Relaxed surfaces of La4AlN3 (P4mm)

Miller indices refer to the conventional cell with roughly a = 3.8 Å, c = 23.5 Å. A slab's termination, or an adsorbate's site, needn't be the most stable one. Unless it was free, the lattice is the bulk crystal's, which may come from another functional.

A (110) slab (8 Al, 32 La and 24 N atoms), relaxed in r2SCAN:
64
Lattice="5.3082 0 0 0 23.679 0 0 0 23.6023" pbc="T T F"
La 0 23.43 7.558
La 0 3.919 7.837
La 0 8.002 7.816
Al 2.654 6.072 7.878
La 2.654 10.491 7.915
La 0 13.103 7.903
La 2.654 15.684 7.9
La 0 18.261 7.89
La 2.654 20.816 7.907
N 2.654 7.991 8.021
N 0 10.438 8.038
N 2.654 18.472 8.038
N 0 21.224 7.957
Al 2.654 1.727 8.115
N 2.654 13.161 8.074
N 0 15.804 8.057
Al 0 1.727 10.211
Al 0 5.986 10.34
N 0 7.911 10.294
N 2.654 10.433 10.341
N 0 13.12 10.262
N 2.654 15.733 10.283
N 0 18.436 10.281
N 2.654 20.979 10.276
La 2.654 13.112 10.441
La 0 15.714 10.449
La 2.654 7.838 10.488
La 0 10.47 10.463
La 2.654 18.337 10.469
La 0 20.926 10.471
La 2.654 23.487 10.628
La 2.654 3.853 10.695
La 0 3.853 12.907
La 0 23.487 12.974
La 0 7.838 13.114
La 2.654 10.47 13.139
La 0 18.337 13.133
La 2.654 20.926 13.131
La 0 13.112 13.161
La 2.654 15.714 13.153
Al 2.654 5.986 13.262
N 2.654 7.911 13.308
N 0 10.433 13.261
N 2.654 13.12 13.341
N 0 15.733 13.319
N 2.654 18.436 13.321
N 0 20.979 13.327
Al 2.654 1.727 13.392
Al 0 1.727 15.487
N 0 13.161 15.528
N 2.654 15.804 15.545
N 0 7.991 15.581
N 2.654 10.438 15.564
N 0 18.472 15.564
N 2.654 21.224 15.646
Al 0 6.072 15.724
La 0 10.491 15.688
La 2.654 13.103 15.7
La 0 15.684 15.702
La 2.654 18.261 15.713
La 0 20.816 15.695
La 2.654 3.919 15.765
La 2.654 8.002 15.786
La 2.654 23.43 16.044

A (110) slab with La8N4 beyond the crystal's formula (8 Al, 40 La and 28 N atoms), relaxed in r2SCAN:
76
Lattice="5.3082 0 0 0 23.679 0 0 0 26.2564" pbc="T T F"
La 0 23.531 7.593
Al 2.654 1.772 7.915
La 0 8.032 7.906
La 2.654 10.701 7.925
La 2.654 15.724 7.944
La 0 18.239 7.895
La 2.654 20.822 7.885
N 0 10.285 7.997
N 2.654 13.062 8.033
La 0 13.215 7.96
N 0 15.776 8.009
N 2.654 18.486 7.982
N 0 21.32 7.962
La 0 3.663 8.051
N 0 7.898 10.307
N 2.654 10.397 10.322
N 0 13.117 10.338
N 2.654 15.747 10.335
N 0 18.432 10.308
N 2.654 21.062 10.298
Al 0 5.953 10.423
Al 0 1.745 10.504
La 2.654 7.84 10.539
La 0 10.486 10.511
La 2.654 13.162 10.535
La 0 15.755 10.514
La 2.654 18.332 10.491
La 0 20.891 10.48
La 2.654 23.541 10.485
La 2.654 3.878 10.587
Al 2.654 1.802 13.128
La 0 3.862 13.128
Al 2.654 5.964 13.128
La 0 7.852 13.128
N 2.654 7.902 13.128
N 0 10.372 13.128
La 2.654 10.463 13.128
La 0 13.142 13.128
N 2.654 13.061 13.128
N 0 15.725 13.128
La 2.654 15.765 13.128
La 0 18.351 13.128
N 2.654 18.466 13.128
La 2.654 20.885 13.128
N 0 21.067 13.128
La 0 23.52 13.128
La 2.654 3.878 15.669
La 2.654 7.84 15.718
La 0 10.486 15.745
La 2.654 13.162 15.721
La 0 15.755 15.742
Al 0 1.745 15.752
Al 0 5.953 15.833
La 2.654 18.332 15.766
La 0 20.891 15.776
La 2.654 23.541 15.771
N 0 7.898 15.949
N 2.654 10.397 15.934
N 0 13.117 15.919
N 2.654 15.747 15.922
N 0 18.432 15.948
N 2.654 21.062 15.959
La 0 3.663 18.205
N 2.654 13.062 18.224
N 0 15.776 18.247
Al 2.654 1.772 18.341
N 0 10.285 18.26
La 2.654 10.701 18.332
La 0 13.215 18.296
La 2.654 15.724 18.312
N 2.654 18.486 18.274
N 0 21.32 18.295
La 0 8.032 18.35
La 0 18.239 18.361
La 2.654 20.822 18.371
La 0 23.531 18.663

A (110) slab with La12N8 beyond the crystal's formula (6 Al, 36 La and 26 N atoms), relaxed in r2SCAN:
68
Lattice="5.3082 0 0 0 23.679 0 0 0 26.2564" pbc="T T F"
La 2.654 20.691 7.816
La 0 8.025 7.937
La 2.654 10.688 7.923
La 0 18.126 7.917
N 0 10.278 8.003
N 2.654 13.069 8.042
La 0 13.19 7.966
La 2.654 15.682 7.969
N 0 15.761 8.022
N 2.654 18.459 7.973
N 2.654 21.082 10.12
N 0 7.896 10.345
N 2.654 10.43 10.316
N 0 13.126 10.341
N 0 18.454 10.327
N 2.654 15.761 10.352
La 2.654 23.551 10.424
La 2.654 3.847 10.527
Al 0 5.962 10.518
La 0 10.506 10.508
La 2.654 13.146 10.54
La 0 15.736 10.548
La 2.654 18.355 10.523
Al 0 1.775 10.613
La 2.654 7.88 10.577
La 0 20.93 10.574
Al 2.654 1.747 13.128
La 0 3.892 13.128
Al 2.654 5.949 13.128
La 0 7.912 13.128
N 2.654 7.889 13.128
N 0 10.419 13.128
La 2.654 10.48 13.128
La 0 13.124 13.128
N 2.654 13.053 13.128
N 0 15.678 13.128
La 2.654 15.776 13.128
La 0 18.375 13.128
N 2.654 18.406 13.128
N 0 20.916 13.128
La 2.654 20.966 13.128
La 0 23.372 13.128
Al 0 1.775 15.644
La 2.654 3.847 15.729
Al 0 5.962 15.738
La 2.654 7.88 15.68
La 0 10.506 15.749
La 2.654 13.146 15.717
La 0 15.736 15.709
La 2.654 18.355 15.733
La 0 20.93 15.682
La 2.654 23.551 15.833
N 0 7.896 15.911
N 2.654 10.43 15.941
N 0 13.126 15.915
N 2.654 15.761 15.904
N 0 18.454 15.929
N 2.654 21.082 16.137
N 2.654 13.069 18.214
N 0 15.761 18.234
La 0 8.025 18.319
N 0 10.278 18.253
La 2.654 10.688 18.334
La 0 13.19 18.29
La 2.654 15.682 18.287
La 0 18.126 18.34
N 2.654 18.459 18.283
La 2.654 20.691 18.44

A (110) slab with La14N10 beyond the crystal's formula (6 Al, 38 La and 28 N atoms), relaxed in r2SCAN:
72
Lattice="5.3082 0 0 0 23.679 0 0 0 26.2564" pbc="T T F"
La 0 23.507 7.612
La 0 7.988 7.949
La 2.654 10.68 7.935
La 0 18.241 7.908
La 2.654 20.814 7.893
N 0 10.23 8.01
N 2.654 13.048 8.038
La 0 13.228 7.963
La 2.654 15.741 7.953
N 0 15.777 8.019
N 2.654 18.453 7.996
N 0 21.359 7.972
Al 0 1.683 10.344
N 2.654 10.405 10.329
N 0 13.122 10.338
N 2.654 15.759 10.345
N 0 18.456 10.312
N 2.654 21.069 10.28
La 2.654 3.737 10.406
N 0 7.856 10.358
Al 0 5.912 10.541
La 0 10.494 10.512
La 2.654 13.163 10.533
La 0 15.765 10.523
La 2.654 18.354 10.499
La 0 20.948 10.488
La 2.654 23.574 10.478
La 2.654 7.845 10.588
Al 2.654 1.776 13.128
La 0 3.76 13.128
Al 2.654 5.877 13.128
N 2.654 7.838 13.128
La 0 7.88 13.128
N 0 10.414 13.128
La 2.654 10.474 13.128
La 0 13.138 13.128
N 2.654 13.067 13.128
N 0 15.749 13.128
La 2.654 15.773 13.128
La 0 18.379 13.128
N 2.654 18.498 13.128
La 2.654 20.929 13.128
N 0 21.064 13.128
La 0 23.506 13.128
Al 0 5.912 15.716
La 2.654 7.845 15.668
La 0 10.494 15.745
La 2.654 13.163 15.724
La 0 15.765 15.733
La 2.654 18.354 15.757
La 0 20.948 15.768
La 2.654 23.574 15.779
Al 0 1.683 15.913
La 2.654 3.737 15.85
N 0 7.856 15.898
N 2.654 10.405 15.927
N 0 13.122 15.918
N 2.654 15.759 15.911
N 0 18.456 15.945
N 2.654 21.069 15.976
N 0 10.23 18.246
N 2.654 13.048 18.219
N 0 15.777 18.237
La 0 7.988 18.307
La 2.654 10.68 18.322
La 0 13.228 18.294
La 2.654 15.741 18.303
La 0 18.241 18.348
N 2.654 18.453 18.26
N 0 21.359 18.284
La 2.654 20.814 18.363
La 0 23.507 18.644

A (110) slab with La16N10 beyond the crystal's formula (6 Al, 40 La and 28 N atoms), relaxed in r2SCAN:
74
Lattice="5.3082 0 0 0 23.679 0 0 0 26.2564" pbc="T T F"
La 0 23.452 7.545
La 0 7.999 7.931
La 2.654 10.687 7.932
La 0 18.234 7.908
La 2.654 20.781 7.88
N 0 10.253 8.007
N 2.654 13.044 8.044
La 0 13.221 7.969
La 2.654 15.739 7.954
N 0 15.773 8.02
N 2.654 18.435 7.993
N 0 21.315 7.955
La 0 3.811 8.205
N 0 7.886 10.345
N 2.654 10.385 10.332
N 0 13.12 10.344
N 0 18.456 10.32
N 2.654 21.104 10.278
La 2.654 23.622 10.285
Al 0 1.708 10.362
N 2.654 15.759 10.351
Al 0 5.939 10.479
La 2.654 7.821 10.54
La 0 10.479 10.514
La 2.654 13.165 10.539
La 0 15.766 10.525
La 2.654 18.35 10.507
La 0 20.939 10.48
La 2.654 3.792 10.651
Al 2.654 1.62 13.128
La 0 3.804 13.128
Al 2.654 5.948 13.128
La 0 7.852 13.128
N 2.654 7.891 13.128
N 0 10.385 13.128
La 2.654 10.458 13.128
La 0 13.143 13.128
N 2.654 13.067 13.128
N 0 15.741 13.128
La 2.654 15.778 13.128
La 0 18.384 13.128
N 2.654 18.509 13.128
La 2.654 20.958 13.128
N 0 21.094 13.128
La 0 23.532 13.128
La 2.654 3.792 15.605
La 2.654 7.821 15.717
La 0 10.479 15.742
La 2.654 13.165 15.718
La 0 15.766 15.731
La 2.654 18.35 15.749
Al 0 5.939 15.778
La 0 20.939 15.777
Al 0 1.708 15.894
N 0 7.886 15.911
N 2.654 10.385 15.924
N 0 13.12 15.912
N 2.654 15.759 15.906
N 0 18.456 15.936
N 2.654 21.104 15.979
La 2.654 23.622 15.971
La 0 3.811 18.051
N 0 10.253 18.249
N 2.654 13.044 18.213
N 0 15.773 18.236
La 0 7.999 18.325
La 2.654 10.687 18.325
La 0 13.221 18.288
La 2.654 15.739 18.302
La 0 18.234 18.349
N 2.654 18.435 18.263
N 0 21.315 18.301
La 2.654 20.781 18.376
La 0 23.452 18.711

A (110) slab with Al2La8 beyond the crystal's formula (10 Al, 40 La and 24 N atoms), relaxed in r2SCAN:
74
Lattice="5.3082 0 0 0 23.679 0 0 0 26.2564" pbc="T T F"
La 0 23.42 7.483
La 0 3.795 7.817
Al 2.654 1.694 7.905
La 0 18.374 7.939
La 2.654 20.837 7.891
N 0 21.188 7.929
Al 2.654 5.757 7.975
La 0 7.593 8.037
La 0 13.412 8.032
N 0 15.801 8.049
La 2.654 15.968 7.978
N 2.654 18.433 8.011
La 2.654 10.437 8.155
Al 0 1.666 10.261
N 0 18.506 10.347
N 2.654 21.075 10.295
N 0 7.777 10.423
N 2.654 10.45 10.394
N 0 13.194 10.356
N 2.654 15.797 10.355
La 2.654 18.427 10.545
La 0 20.976 10.481
La 2.654 23.528 10.487
La 2.654 3.812 10.564
Al 0 5.849 10.598
La 2.654 7.827 10.605
La 0 10.471 10.56
La 2.654 13.183 10.603
La 0 15.842 10.567
Al 2.654 1.782 13.128
La 0 3.748 13.128
Al 2.654 5.887 13.128
La 0 7.827 13.128
N 2.654 7.839 13.128
N 0 10.411 13.128
La 2.654 10.481 13.128
N 2.654 13.137 13.128
La 0 13.169 13.128
N 0 15.814 13.128
La 2.654 15.817 13.128
La 0 18.448 13.128
N 2.654 18.535 13.128
La 2.654 20.984 13.128
N 0 21.19 13.128
La 0 23.635 13.128
La 2.654 3.812 15.693
Al 0 5.849 15.658
La 2.654 7.827 15.651
La 0 10.471 15.696
La 2.654 13.183 15.653
La 0 15.842 15.689
La 2.654 18.427 15.711
N 0 7.777 15.834
La 0 20.976 15.775
La 2.654 23.528 15.769
N 2.654 10.45 15.863
N 0 13.194 15.9
N 2.654 15.797 15.902
N 0 18.506 15.91
Al 0 1.666 15.996
N 2.654 21.075 15.962
La 2.654 10.437 18.101
La 0 7.593 18.22
La 0 13.412 18.225
N 0 15.801 18.207
N 2.654 18.433 18.245
Al 2.654 5.757 18.282
La 2.654 15.968 18.278
La 0 18.374 18.317
N 0 21.188 18.327
Al 2.654 1.694 18.352
La 0 3.795 18.44
La 2.654 20.837 18.366
La 0 23.42 18.773

A (110) slab with La20N16 beyond the crystal's formula (4 Al, 36 La and 28 N atoms), relaxed in r2SCAN:
68
Lattice="5.3082 0 0 0 23.679 0 0 0 26.2564" pbc="T T F"
La 0 8.015 7.829
La 2.654 20.753 7.832
La 2.654 10.501 7.877
La 2.654 15.638 7.943
La 0 18.126 7.925
N 2.654 8.217 8.025
N 0 10.357 8.017
La 0 13.097 7.955
N 0 15.793 8.035
N 2.654 18.57 7.981
N 2.654 13.27 8.063
N 2.654 21.148 10.199
N 0 7.782 10.296
N 0 13.066 10.328
N 0 18.41 10.334
La 2.654 7.835 10.351
N 2.654 10.421 10.425
N 2.654 15.764 10.379
La 2.654 23.482 10.377
La 0 10.448 10.494
La 2.654 13.074 10.514
La 0 15.711 10.544
La 2.654 18.338 10.539
Al 0 5.887 10.59
La 0 20.913 10.597
La 2.654 3.877 10.759
Al 2.654 1.702 13.128
La 0 3.9 13.128
Al 2.654 5.996 13.128
La 0 7.863 13.128
N 2.654 7.896 13.128
N 0 10.326 13.128
La 2.654 10.396 13.128
La 0 13.108 13.128
N 2.654 13.097 13.128
N 0 15.629 13.128
La 2.654 15.729 13.128
La 0 18.39 13.128
N 2.654 18.393 13.128
N 0 20.979 13.128
La 2.654 21.042 13.128
La 0 23.468 13.128
La 2.654 3.877 15.498
Al 0 5.887 15.666
La 2.654 13.074 15.743
La 0 15.711 15.712
La 2.654 18.338 15.717
La 0 20.913 15.659
La 0 10.448 15.762
N 2.654 10.421 15.831
La 2.654 7.835 15.906
N 0 13.066 15.929
N 2.654 15.764 15.878
N 0 18.41 15.922
La 2.654 23.482 15.879
N 0 7.782 15.96
N 2.654 21.148 16.058
N 2.654 8.217 18.232
N 0 10.357 18.239
N 2.654 13.27 18.193
N 0 15.793 18.222
La 0 13.097 18.302
La 2.654 15.638 18.313
La 0 18.126 18.331
N 2.654 18.57 18.275
La 0 8.015 18.428
La 2.654 10.501 18.379
La 2.654 20.753 18.424
